Relaxed structures from a DFT study of N on S's site in free-standing monolayer GaS

They can include metastable forms and reference structures, such as a clean host or a free molecule. Learned potentials proposed many of the starting structures, and made any amorphous part.

A slab (Ga72NS71, charge +2, net moment 1 μB), relaxed in r2SCAN+rVV10:
144
Lattice="21.4627 0 0 -10.7314 18.5873 0 0 0 21" pbc="T T F"
S 0.114 1.999 8.093
S 1.811 5.194 8.199
S 8.927 17.519 8.199
S 17.798 2.011 8.259
S 3.6 2.073 8.27
S 7.174 2.07 8.285
S 10.739 2.066 8.29
S 14.309 2.071 8.297
S 5.38 5.174 8.256
S 8.948 5.165 8.287
S 12.513 5.165 8.299
S 16.074 5.177 8.264
S -1.786 5.267 8.259
S -3.582 8.258 8.297
S 0.005 8.276 8.267
S 3.584 8.267 8.284
S 7.159 8.26 8.304
S 10.733 8.26 8.305
S 14.303 8.266 8.299
S -5.363 11.352 8.291
S -1.787 11.353 8.287
S 1.789 11.364 8.287
S 5.368 11.358 8.311
S 8.946 11.355 8.305
S 12.521 11.353 8.288
S -7.149 14.437 8.284
S -3.563 14.443 8.282
S 7.153 14.448 8.285
S 10.73 14.439 8.256
S 0.004 14.455 8.288
S 3.573 14.453 8.287
S -8.939 17.53 8.269
S -5.343 17.541 8.31
S -1.77 17.549 8.282
S 5.355 17.543 8.266
S 1.795 17.557 8.286
Ga -1.756 3.079 8.439
Ga 7.192 0.005 9.348
Ga 5.397 3.121 9.335
Ga 1.828 3.16 9.302
Ga 0.095 6.239 9.344
Ga 3.601 6.202 9.337
Ga -5.352 15.453 9.348
Ga 8.951 15.466 9.337
Ga 12.516 15.451 9.336
Ga 7.165 18.482 9.344
Ga 10.697 18.521 9.302
Ga -7.146 18.582 9.302
Ga 10.742 0.001 9.367
Ga 8.961 3.107 9.368
Ga 12.507 3.103 9.375
Ga 16.037 3.154 9.373
Ga 7.164 6.192 9.364
Ga 10.723 6.198 9.377
Ga 14.277 6.214 9.373
Ga 17.807 6.22 9.374
Ga -1.784 9.299 9.364
Ga 1.799 9.308 9.356
Ga 5.37 9.29 9.368
Ga 8.947 9.291 9.374
Ga 12.514 9.299 9.377
Ga 16.086 9.302 9.376
Ga -3.573 12.382 9.367
Ga -0.002 12.392 9.366
Ga 3.572 12.394 9.366
Ga 7.159 12.389 9.368
Ga 10.74 12.385 9.364
Ga 14.309 12.373 9.369
Ga -1.78 15.484 9.363
Ga 1.787 15.49 9.365
Ga 5.358 15.474 9.355
Ga 3.575 18.58 9.363
Ga -0.048 0.221 11.729
Ga 1.573 3.028 11.729
Ga 3.565 0.006 11.763
Ga 7.179 0.009 11.789
Ga 10.738 0.003 11.805
Ga 5.336 3.117 11.775
Ga 8.942 3.106 11.807
Ga 12.514 3.102 11.815
Ga 16.083 3.143 11.806
Ga 0.056 6.214 11.778
Ga 3.564 6.157 11.78
Ga 7.15 6.186 11.803
Ga 10.72 6.196 11.817
Ga 14.284 6.21 11.817
Ga 17.84 6.185 11.806
Ga -1.784 9.293 11.8
Ga 1.794 9.296 11.796
Ga 5.361 9.279 11.81
Ga 8.943 9.293 11.817
Ga 12.514 9.303 11.817
Ga 16.09 9.297 11.816
Ga -3.577 12.384 11.806
Ga -0.002 12.391 11.806
Ga 3.573 12.394 11.807
Ga 7.164 12.403 11.81
Ga 10.738 12.401 11.804
Ga 14.301 12.389 11.808
Ga -5.362 15.463 11.789
Ga -1.785 15.487 11.802
Ga 1.788 15.492 11.805
Ga 5.366 15.484 11.795
Ga 8.971 15.521 11.781
Ga 12.49 15.505 11.776
Ga 7.166 18.528 11.777
Ga 3.58 18.584 11.799
N -0.021 2.077 12.203
Ga -1.56 2.965 12.494
S 3.478 2.081 12.744
S -9.007 17.633 12.746
S 17.897 2.03 12.844
S 7.121 2.072 12.847
S 1.755 5.087 12.833
S -1.753 5.17 12.845
S -7.176 14.483 12.85
S -5.377 17.561 12.797
S 8.992 17.623 12.833
S 10.728 2.065 12.886
S 14.333 2.068 12.871
S 5.347 5.155 12.872
S 8.932 5.161 12.891
S 12.515 5.164 12.891
S 16.088 5.168 12.907
S -3.567 8.238 12.871
S 0.005 8.249 12.868
S 3.561 8.225 12.858
S 7.149 8.252 12.873
S 10.729 8.262 12.887
S 14.306 8.265 12.891
S -1.789 11.348 12.881
S -5.367 11.361 12.887
S 1.789 11.352 12.875
S 5.367 11.358 12.862
S 8.948 11.367 12.873
S 12.516 11.369 12.891
S -3.579 14.455 12.875
S 0.001 14.456 12.88
S 3.583 14.46 12.875
S 7.178 14.489 12.857
S 10.729 14.477 12.873
S -1.788 17.557 12.874
S 1.798 17.56 12.88
S 5.378 17.556 12.867

A slab (Ga72NS71, net moment 1 μB), relaxed in r2SCAN+rVV10:
144
Lattice="21.4627 0 0 -10.7314 18.5873 0 0 0 21" pbc="T T F"
S 0.001 2.065 8.156
S 3.589 2.062 8.215
S 7.157 2.066 8.249
S 14.307 2.066 8.247
S 17.877 2.062 8.215
S -1.79 5.173 8.213
S 1.792 5.173 8.214
S 5.37 5.165 8.237
S 16.094 5.165 8.237
S -3.579 8.262 8.247
S 0 8.274 8.221
S 3.58 8.262 8.246
S -1.789 11.362 8.248
S 1.79 11.362 8.248
S -7.154 14.455 8.25
S 3.576 14.455 8.248
S 7.155 14.455 8.248
S 10.732 14.453 8.239
S -8.935 17.548 8.218
S -5.355 17.549 8.226
S 5.356 17.549 8.223
S 8.936 17.548 8.214
S 1.786 17.554 8.249
S 10.732 2.067 8.258
S 8.945 5.163 8.258
S 12.52 5.164 8.258
S 7.156 8.261 8.257
S 10.732 8.261 8.261
S 14.308 8.262 8.258
S -5.367 11.358 8.258
S 5.368 11.358 8.256
S 8.944 11.358 8.258
S 12.521 11.358 8.259
S -3.575 14.455 8.25
S 0 14.457 8.252
S -1.785 17.554 8.25
Ga 0 0.013 9.257
Ga 10.732 -0.001 9.327
Ga -1.777 3.092 9.255
Ga 1.78 3.092 9.255
Ga 5.361 3.099 9.311
Ga 8.941 3.097 9.331
Ga 12.523 3.097 9.33
Ga 16.103 3.099 9.309
Ga -3.575 6.19 9.308
Ga 0 6.207 9.287
Ga 3.577 6.191 9.308
Ga 7.152 6.194 9.326
Ga 10.732 6.195 9.334
Ga 14.312 6.194 9.326
Ga -5.363 9.292 9.33
Ga -1.785 9.294 9.315
Ga 1.786 9.294 9.314
Ga 5.365 9.292 9.328
Ga 8.943 9.294 9.334
Ga 12.521 9.294 9.334
Ga -7.154 12.394 9.331
Ga -3.576 12.392 9.327
Ga 0 12.391 9.324
Ga 3.577 12.392 9.325
Ga 7.155 12.394 9.329
Ga 10.732 12.395 9.327
Ga -8.946 15.493 9.312
Ga -5.364 15.492 9.318
Ga -1.788 15.489 9.326
Ga 1.789 15.489 9.324
Ga 5.365 15.493 9.315
Ga 8.947 15.494 9.31
Ga -7.144 18.583 9.291
Ga -3.578 18.585 9.318
Ga 3.579 18.585 9.315
Ga 7.146 18.582 9.288
Ga 3.575 0.002 11.727
Ga 17.889 0.001 11.724
Ga 0 0.196 11.721
Ga -1.617 3 11.719
Ga 1.621 3 11.718
Ga 5.32 3.097 11.747
Ga 16.145 3.096 11.745
Ga -3.552 6.155 11.744
Ga 0 6.193 11.723
Ga 3.554 6.156 11.743
Ga -8.964 15.53 11.747
Ga 8.966 15.531 11.746
Ga 7.145 0 11.756
Ga 10.732 0 11.764
Ga 14.319 0 11.753
Ga 8.931 3.096 11.768
Ga 12.534 3.096 11.767
Ga 7.145 6.19 11.764
Ga 10.732 6.193 11.771
Ga 14.32 6.19 11.764
Ga -5.357 9.283 11.767
Ga -1.783 9.285 11.753
Ga 1.785 9.285 11.752
Ga 5.358 9.284 11.766
Ga 8.941 9.295 11.771
Ga 12.523 9.295 11.771
Ga -7.158 12.403 11.769
Ga -3.577 12.391 11.764
Ga 0.001 12.389 11.762
Ga 3.578 12.391 11.762
Ga 7.159 12.404 11.766
Ga 10.732 12.404 11.765
Ga -5.37 15.497 11.756
Ga -1.79 15.491 11.763
Ga 1.792 15.491 11.762
Ga 5.371 15.498 11.753
N 0.002 2.065 12.179
S 3.495 2.066 12.778
S 7.121 2.067 12.823
S 10.732 2.066 12.836
S 14.344 2.066 12.822
S 17.97 2.064 12.775
S -1.746 5.091 12.775
S 1.747 5.092 12.774
S 5.348 5.153 12.83
S 8.936 5.161 12.84
S 12.528 5.161 12.84
S 16.116 5.152 12.83
S -3.56 8.23 12.821
S 0.001 8.245 12.823
S 3.562 8.231 12.82
S 7.149 8.256 12.839
S 10.732 8.261 12.844
S 14.314 8.256 12.84
S -5.366 11.358 12.836
S -1.788 11.351 12.832
S 1.79 11.351 12.831
S 5.367 11.358 12.835
S 8.945 11.366 12.84
S 12.519 11.366 12.841
S -7.172 14.485 12.824
S -3.583 14.46 12.834
S 0.001 14.456 12.835
S 3.585 14.46 12.832
S 7.173 14.486 12.821
S 10.732 14.478 12.832
S -8.984 17.627 12.777
S -5.379 17.563 12.827
S -1.794 17.559 12.834
S 1.796 17.558 12.833
S 5.38 17.563 12.825
S 8.984 17.627 12.777

A slab (Ga72NS71, charge +1), relaxed in r2SCAN+rVV10:
144
Lattice="21.4627 0 0 -10.7314 18.5873 0 0 0 21" pbc="T T F"
S 0.124 1.994 8.098
S 3.607 2.06 8.209
S 1.816 5.181 8.207
S -8.923 17.533 8.21
S -5.35 17.546 8.246
S 8.942 17.523 8.204
S 17.807 2.013 8.266
S 7.167 2.064 8.269
S 10.736 2.066 8.284
S 14.312 2.07 8.292
S 5.381 5.164 8.264
S 8.948 5.163 8.284
S 12.515 5.165 8.292
S 16.078 5.175 8.261
S -1.782 5.258 8.266
S -3.579 8.256 8.294
S 0.01 8.271 8.264
S 3.589 8.267 8.276
S 7.161 8.261 8.285
S 10.732 8.261 8.292
S 14.305 8.265 8.293
S -5.363 11.354 8.284
S -1.785 11.352 8.279
S 1.795 11.362 8.273
S 5.371 11.356 8.283
S 8.946 11.353 8.284
S 12.523 11.355 8.284
S -7.146 14.446 8.268
S -3.568 14.449 8.271
S 7.156 14.444 8.275
S 10.739 14.443 8.263
S 0.006 14.454 8.277
S 3.578 14.45 8.271
S 5.363 17.542 8.261
S -1.777 17.551 8.27
S 1.797 17.556 8.278
Ga -1.738 3.069 8.461
Ga 1.868 3.13 9.308
Ga 5.374 3.092 9.331
Ga 0.106 6.231 9.344
Ga 3.603 6.2 9.334
Ga 1.807 9.307 9.348
Ga -8.932 15.485 9.33
Ga -5.358 15.488 9.338
Ga -1.785 15.488 9.349
Ga 5.363 15.467 9.346
Ga 8.953 15.466 9.332
Ga 7.177 18.477 9.342
Ga 10.743 18.503 9.308
Ga -7.142 18.581 9.305
Ga -3.572 18.581 9.338
Ga 8.943 3.098 9.359
Ga 12.505 3.101 9.367
Ga 16.042 3.151 9.371
Ga 7.16 6.197 9.357
Ga 10.72 6.201 9.368
Ga 14.279 6.213 9.366
Ga 17.813 6.217 9.372
Ga -1.777 9.299 9.357
Ga 5.377 9.295 9.36
Ga 8.943 9.294 9.366
Ga 12.51 9.301 9.368
Ga 16.087 9.306 9.368
Ga -7.154 12.392 9.359
Ga -3.573 12.393 9.355
Ga 0.006 12.391 9.353
Ga 3.583 12.388 9.354
Ga 7.159 12.381 9.36
Ga 10.734 12.386 9.356
Ga 1.793 15.485 9.352
Ga 0.001 18.584 9.354
Ga 3.579 18.576 9.355
Ga 3.567 0.007 11.745
Ga -0.007 0.208 11.729
Ga 1.606 3 11.728
Ga 7.145 -0.001 11.776
Ga 5.311 3.087 11.77
Ga 8.923 3.096 11.797
Ga 12.511 3.099 11.805
Ga 16.09 3.139 11.802
Ga 0.066 6.208 11.775
Ga 3.566 6.157 11.776
Ga 7.147 6.191 11.795
Ga 10.717 6.199 11.807
Ga 14.286 6.209 11.809
Ga 17.847 6.182 11.803
Ga -5.371 9.301 11.806
Ga -1.778 9.294 11.791
Ga 1.802 9.296 11.787
Ga 5.367 9.285 11.799
Ga 8.939 9.296 11.805
Ga 12.51 9.305 11.807
Ga -7.162 12.41 11.797
Ga -3.576 12.396 11.793
Ga 0.005 12.39 11.792
Ga 3.583 12.389 11.793
Ga 7.163 12.395 11.798
Ga 10.732 12.401 11.794
Ga -8.96 15.542 11.769
Ga -5.369 15.499 11.776
Ga -1.79 15.491 11.787
Ga 1.793 15.487 11.791
Ga 5.37 15.478 11.786
Ga 8.972 15.52 11.775
Ga 7.178 18.524 11.773
Ga -0.003 18.585 11.792
Ga 3.583 18.579 11.789
N -0.003 2.067 12.214
Ga -1.539 2.955 12.482
S 17.905 2.031 12.835
S 3.482 2.066 12.801
S 7.115 2.064 12.847
S 1.762 5.08 12.825
S -1.749 5.164 12.838
S -7.172 14.491 12.847
S -8.99 17.637 12.799
S -5.384 17.566 12.84
S 9.001 17.62 12.825
S 10.725 2.063 12.87
S 14.334 2.066 12.861
S 5.349 5.147 12.854
S 8.932 5.158 12.876
S 12.515 5.163 12.88
S 16.09 5.168 12.902
S -3.564 8.24 12.863
S 0.009 8.25 12.86
S 3.567 8.229 12.852
S 7.151 8.254 12.875
S 10.729 8.263 12.881
S 14.307 8.266 12.88
S -5.366 11.366 12.871
S -1.786 11.352 12.865
S 1.793 11.354 12.866
S 5.369 11.358 12.869
S 8.947 11.366 12.875
S 12.519 11.371 12.875
S -3.582 14.462 12.859
S 0.002 14.457 12.862
S 3.585 14.457 12.866
S 7.178 14.483 12.85
S 10.738 14.48 12.853
S -1.795 17.557 12.859
S 1.797 17.558 12.863
S 5.381 17.553 12.858

A slab (Ga72NS71, charge +1), relaxed in r2SCAN+rVV10:
144
Lattice="21.4627 0 0 -10.7314 18.5873 0 0 0 21" pbc="T T F"
S 0.001 2.065 8.228
S 3.601 2.06 8.221
S 7.162 2.064 8.213
S 10.733 2.067 8.231
S 14.303 2.065 8.214
S 17.865 2.06 8.22
S -1.795 5.184 8.217
S 1.796 5.185 8.22
S 5.378 5.169 8.196
S 8.947 5.164 8.231
S 12.518 5.164 8.232
S 16.087 5.169 8.198
S -3.58 8.266 8.213
S 0.001 8.283 8.178
S 3.581 8.267 8.21
S 7.158 8.263 8.23
S 10.732 8.261 8.232
S 14.307 8.262 8.231
S -5.367 11.358 8.231
S -1.789 11.363 8.221
S 1.79 11.363 8.22
S 5.368 11.358 8.228
S 8.944 11.356 8.231
S 12.521 11.355 8.232
S 10.733 14.444 8.198
S -7.15 14.45 8.214
S -3.574 14.454 8.222
S 0.001 14.457 8.222
S 3.576 14.455 8.221
S 7.152 14.452 8.213
S -8.927 17.538 8.223
S -5.346 17.543 8.183
S 5.347 17.544 8.181
S 8.928 17.538 8.222
S -1.784 17.554 8.222
S 1.786 17.554 8.222
Ga 1.815 3.112 9.222
Ga 19.65 3.113 9.225
Ga 10.732 18.559 9.225
Ga 10.733 -0.001 9.3
Ga 5.397 3.117 9.284
Ga 8.946 3.099 9.302
Ga 12.519 3.099 9.302
Ga 16.069 3.117 9.284
Ga -0.001 6.244 9.261
Ga 3.611 6.212 9.281
Ga 7.16 6.198 9.298
Ga 10.732 6.198 9.308
Ga 14.305 6.198 9.299
Ga 17.856 6.211 9.283
Ga -5.367 9.295 9.302
Ga -1.787 9.299 9.285
Ga 1.789 9.299 9.284
Ga 5.369 9.295 9.299
Ga 8.946 9.292 9.307
Ga 12.518 9.292 9.308
Ga -7.153 12.388 9.302
Ga -3.576 12.392 9.3
Ga 0.001 12.394 9.297
Ga 3.578 12.392 9.298
Ga 7.155 12.389 9.3
Ga 10.732 12.386 9.299
Ga -5.36 15.487 9.287
Ga -1.786 15.488 9.298
Ga 1.787 15.488 9.298
Ga 5.362 15.488 9.285
Ga 8.946 15.454 9.283
Ga 12.519 15.453 9.285
Ga -7.112 18.563 9.266
Ga -3.572 18.584 9.287
Ga 3.574 18.584 9.286
Ga 7.113 18.564 9.265
Ga 7.15 0.001 11.727
Ga 10.732 0.001 11.737
Ga 14.314 0 11.726
Ga 0 0.204 11.723
Ga -1.61 2.996 11.72
Ga 1.613 2.996 11.719
Ga 5.349 3.115 11.715
Ga 8.933 3.098 11.742
Ga 12.531 3.098 11.742
Ga 16.117 3.114 11.716
Ga -0.001 6.228 11.694
Ga 3.584 6.173 11.713
Ga 7.151 6.194 11.739
Ga 10.732 6.197 11.746
Ga 14.314 6.193 11.74
Ga 17.882 6.171 11.715
Ga -5.36 9.285 11.742
Ga -1.785 9.29 11.725
Ga 1.787 9.29 11.724
Ga 5.361 9.286 11.739
Ga 8.944 9.294 11.746
Ga 12.52 9.293 11.747
Ga -7.159 12.4 11.742
Ga -3.578 12.391 11.737
Ga 0.001 12.391 11.735
Ga 3.579 12.392 11.735
Ga 7.16 12.4 11.74
Ga 10.732 12.397 11.74
Ga -5.368 15.493 11.727
Ga -1.789 15.49 11.737
Ga 1.79 15.49 11.736
Ga 5.369 15.494 11.725
Ga 8.967 15.496 11.715
Ga 12.498 15.496 11.716
Ga -7.127 18.572 11.698
Ga 7.126 18.573 11.698
N 0.001 2.065 12.117
S 3.5 2.064 12.712
S 17.966 2.063 12.713
S -1.746 5.096 12.712
S 1.748 5.097 12.707
S -8.98 17.623 12.712
S 8.98 17.623 12.711
S 7.121 2.065 12.8
S 10.732 2.067 12.808
S 14.343 2.065 12.8
S 5.353 5.156 12.814
S 8.937 5.161 12.814
S 12.527 5.161 12.815
S 16.112 5.155 12.816
S -3.558 8.232 12.798
S 3.56 8.233 12.797
S 0.001 8.254 12.808
S 7.149 8.257 12.813
S 10.732 8.261 12.822
S 14.314 8.257 12.815
S -5.366 11.358 12.808
S -1.788 11.35 12.804
S 1.79 11.35 12.803
S 5.367 11.359 12.806
S 8.944 11.366 12.813
S 12.519 11.365 12.815
S -7.17 14.486 12.801
S -3.584 14.46 12.805
S 0.001 14.457 12.811
S 3.586 14.46 12.804
S 7.171 14.486 12.799
S 10.732 14.472 12.816
S -5.372 17.559 12.81
S -1.795 17.56 12.805
S 1.796 17.56 12.805
S 5.372 17.558 12.81

A slab (Ga72NS71, charge +2, net moment 1 μB), relaxed in HSE06:
144
Lattice="21.5908 0 0 -10.7954 18.6982 0 0 0 21" pbc="T T F"
S 0.104 2.016 8.087
S 17.898 2.022 8.239
S 1.82 5.225 8.213
S -1.799 5.302 8.237
S 8.979 17.625 8.219
S 3.613 2.096 8.331
S 7.215 2.086 8.279
S 10.799 2.08 8.298
S 14.392 2.085 8.301
S 5.411 5.208 8.27
S 8.998 5.201 8.3
S 12.583 5.2 8.299
S 16.166 5.209 8.268
S -3.607 8.308 8.299
S 0.005 8.324 8.274
S 3.607 8.318 8.292
S 7.2 8.316 8.301
S 10.79 8.314 8.304
S 14.383 8.318 8.299
S -5.4 11.423 8.299
S -1.799 11.423 8.291
S 1.802 11.433 8.287
S 5.399 11.427 8.301
S 8.993 11.423 8.304
S 12.589 11.424 8.304
S -7.196 14.523 8.283
S -3.589 14.532 8.283
S 0 14.543 8.299
S 3.595 14.539 8.29
S 7.195 14.533 8.297
S 10.789 14.525 8.275
S -9.006 17.635 8.336
S 5.389 17.648 8.279
S -1.784 17.656 8.281
S 1.804 17.661 8.293
Ga -1.783 3.106 8.361
S -5.374 17.645 8.372
Ga 3.601 -0.002 9.268
Ga 1.802 3.194 9.326
Ga 5.454 3.156 9.349
Ga 3.622 6.248 9.342
Ga 0.088 6.276 9.342
Ga 8.995 15.554 9.349
Ga 7.203 18.6 9.347
Ga 10.729 18.656 9.329
Ga 7.262 0.025 9.359
Ga 10.806 0.001 9.363
Ga 9.011 3.131 9.366
Ga 12.58 3.128 9.369
Ga 16.134 3.173 9.366
Ga 7.206 6.247 9.365
Ga 10.786 6.245 9.373
Ga 14.355 6.255 9.366
Ga 17.914 6.256 9.365
Ga -1.796 9.356 9.357
Ga 1.813 9.368 9.353
Ga 5.406 9.357 9.371
Ga 8.994 9.351 9.376
Ga 12.58 9.351 9.375
Ga 16.176 9.356 9.369
Ga 14.389 12.446 9.37
Ga -3.594 12.456 9.363
Ga 0.003 12.464 9.362
Ga 3.6 12.465 9.365
Ga 7.195 12.455 9.373
Ga 10.787 12.451 9.37
Ga -5.388 15.513 9.361
Ga 12.588 15.512 9.354
Ga -1.795 15.579 9.362
Ga 1.802 15.58 9.363
Ga 5.388 15.561 9.358
Ga 3.594 18.692 9.36
Ga 7.252 0.029 11.815
Ga 10.804 0.003 11.828
Ga -0.08 0.257 11.772
Ga 1.536 3.058 11.769
Ga 8.995 3.13 11.832
Ga 12.588 3.127 11.832
Ga 5.399 3.151 11.804
Ga 16.18 3.162 11.825
Ga 3.584 6.203 11.81
Ga 7.193 6.241 11.831
Ga 10.784 6.243 11.838
Ga 14.365 6.25 11.834
Ga 17.946 6.221 11.824
Ga 0.049 6.251 11.804
Ga -1.797 9.349 11.816
Ga 5.396 9.346 11.834
Ga 16.181 9.349 11.832
Ga 1.807 9.356 11.816
Ga 8.991 9.352 11.84
Ga 12.58 9.354 11.839
Ga -3.596 12.457 11.828
Ga 0.003 12.462 11.825
Ga 3.6 12.464 11.829
Ga 7.199 12.468 11.837
Ga 10.786 12.465 11.836
Ga 14.383 12.46 11.835
Ga -5.396 15.521 11.817
Ga -1.798 15.581 11.826
Ga 1.804 15.581 11.826
Ga 5.395 15.571 11.821
Ga 9.015 15.61 11.817
Ga 12.565 15.563 11.81
Ga 7.206 18.647 11.809
Ga 3.6 18.696 11.819
Ga 3.585 0.008 11.873
N -0.041 2.102 12.275
Ga -1.576 2.988 12.6
S 3.499 2.11 12.735
S -9.073 17.73 12.737
S -5.394 17.659 12.786
S 17.994 2.045 12.884
S 7.171 2.088 12.887
S 10.794 2.08 12.895
S 14.417 2.084 12.879
S 1.76 5.124 12.857
S -1.769 5.21 12.882
S 5.379 5.194 12.894
S 8.986 5.197 12.901
S 12.588 5.197 12.903
S 16.181 5.201 12.913
S -3.592 8.287 12.877
S 0.002 8.3 12.876
S 3.582 8.279 12.875
S 7.19 8.308 12.903
S 10.789 8.313 12.909
S 14.388 8.314 12.903
S -5.4 11.426 12.896
S -1.799 11.415 12.89
S 1.799 11.421 12.893
S 5.396 11.427 12.898
S 8.994 11.433 12.906
S 12.587 11.434 12.903
S -3.597 14.538 12.901
S -0.001 14.543 12.888
S 3.602 14.545 12.895
S -7.218 14.561 12.892
S 7.215 14.572 12.88
S 10.787 14.56 12.9
S -1.794 17.661 12.901
S 1.809 17.665 12.891
S 5.407 17.663 12.88
S 9.038 17.729 12.862

A slab (Ga72NS71, charge +1), relaxed in HSE06:
144
Lattice="21.5908 0 0 -10.7954 18.6982 0 0 0 21" pbc="T T F"
S 0.122 2.007 8.084
S 3.624 2.074 8.224
S 1.828 5.21 8.219
S -1.792 5.291 8.248
S -8.98 17.64 8.223
S 8.996 17.628 8.219
S 17.912 2.023 8.252
S 7.21 2.076 8.282
S 10.802 2.078 8.299
S 14.4 2.083 8.31
S 5.414 5.195 8.274
S 9.002 5.193 8.297
S 12.59 5.195 8.305
S 16.174 5.204 8.276
S -3.6 8.302 8.305
S 0.011 8.318 8.274
S 3.611 8.316 8.284
S 7.204 8.31 8.295
S 10.797 8.309 8.303
S 14.39 8.313 8.303
S -5.394 11.421 8.295
S -1.794 11.42 8.289
S 1.806 11.429 8.285
S 5.404 11.423 8.294
S 9 11.421 8.294
S 12.598 11.422 8.294
S -7.189 14.533 8.279
S -3.588 14.535 8.283
S 0.007 14.54 8.292
S 3.6 14.537 8.287
S 7.198 14.53 8.286
S 10.802 14.529 8.273
S 5.396 17.647 8.279
S -5.382 17.651 8.257
S -1.787 17.656 8.286
S 1.808 17.66 8.294
Ga -1.754 3.09 8.381
Ga 1.87 3.146 9.314
Ga 5.405 3.11 9.333
Ga 3.626 6.237 9.334
Ga 0.104 6.263 9.341
Ga 1.819 9.361 9.349
Ga -8.987 15.579 9.331
Ga -5.389 15.581 9.34
Ga 9.006 15.556 9.335
Ga 7.223 18.593 9.345
Ga 10.805 18.622 9.314
Ga -7.185 18.691 9.31
Ga -3.594 18.692 9.342
Ga 8.996 3.115 9.364
Ga 12.58 3.119 9.374
Ga 16.145 3.167 9.374
Ga 7.203 6.233 9.359
Ga 10.785 6.237 9.372
Ga 17.925 6.249 9.371
Ga 14.363 6.251 9.371
Ga 5.41 9.35 9.362
Ga 8.997 9.349 9.368
Ga -1.787 9.354 9.357
Ga 12.586 9.356 9.37
Ga 16.183 9.36 9.369
Ga -7.196 12.467 9.359
Ga -3.593 12.466 9.357
Ga 0.007 12.464 9.356
Ga 3.606 12.462 9.359
Ga 7.202 12.455 9.362
Ga 10.798 12.46 9.357
Ga -1.795 15.58 9.354
Ga 1.804 15.577 9.359
Ga 5.397 15.559 9.352
Ga 0.002 18.694 9.362
Ga 3.601 18.685 9.363
Ga 3.588 0.006 11.773
Ga 7.187 -0.002 11.805
Ga -0.009 0.225 11.762
Ga 1.6 3.011 11.762
Ga 5.342 3.105 11.797
Ga 8.977 3.113 11.826
Ga 12.587 3.118 11.836
Ga 16.194 3.154 11.832
Ga 0.065 6.239 11.8
Ga 3.589 6.193 11.8
Ga 7.189 6.227 11.822
Ga 10.782 6.236 11.835
Ga 14.371 6.246 11.837
Ga 17.961 6.213 11.829
Ga -1.787 9.348 11.815
Ga 1.815 9.35 11.812
Ga 5.4 9.339 11.825
Ga -5.403 9.355 11.831
Ga 8.993 9.351 11.831
Ga 12.586 9.36 11.833
Ga -7.204 12.484 11.822
Ga -3.597 12.469 11.819
Ga 0.006 12.463 11.819
Ga 3.606 12.461 11.821
Ga 7.207 12.468 11.825
Ga 10.797 12.475 11.819
Ga -9.014 15.636 11.794
Ga -5.401 15.591 11.802
Ga -1.8 15.582 11.816
Ga 1.805 15.578 11.822
Ga 5.405 15.568 11.815
Ga 9.026 15.61 11.801
Ga 7.224 18.64 11.804
Ga -0.002 18.695 11.823
Ga 3.605 18.688 11.821
N -0.012 2.084 12.247
Ga -1.541 2.967 12.563
S 3.501 2.079 12.815
S 1.772 5.11 12.838
S -9.045 17.743 12.814
S 9.056 17.724 12.841
S 18.017 2.041 12.875
S 7.158 2.076 12.866
S 10.79 2.075 12.892
S 14.424 2.079 12.88
S -1.755 5.191 12.871
S 5.381 5.177 12.872
S 8.986 5.189 12.894
S 12.591 5.194 12.901
S 16.189 5.197 12.916
S -3.584 8.285 12.875
S 0.01 8.295 12.872
S 3.59 8.277 12.869
S 7.194 8.303 12.892
S 10.794 8.312 12.899
S 14.393 8.315 12.899
S -5.398 11.432 12.887
S -1.797 11.417 12.882
S 1.805 11.419 12.884
S 5.403 11.424 12.887
S 9.002 11.433 12.892
S 12.595 11.439 12.891
S -3.604 14.547 12.877
S 0.003 14.541 12.882
S 3.608 14.542 12.886
S -7.215 14.577 12.863
S 7.223 14.567 12.87
S 10.803 14.566 12.87
S -5.416 17.669 12.859
S -1.806 17.662 12.88
S 1.809 17.661 12.887
S 5.416 17.658 12.877
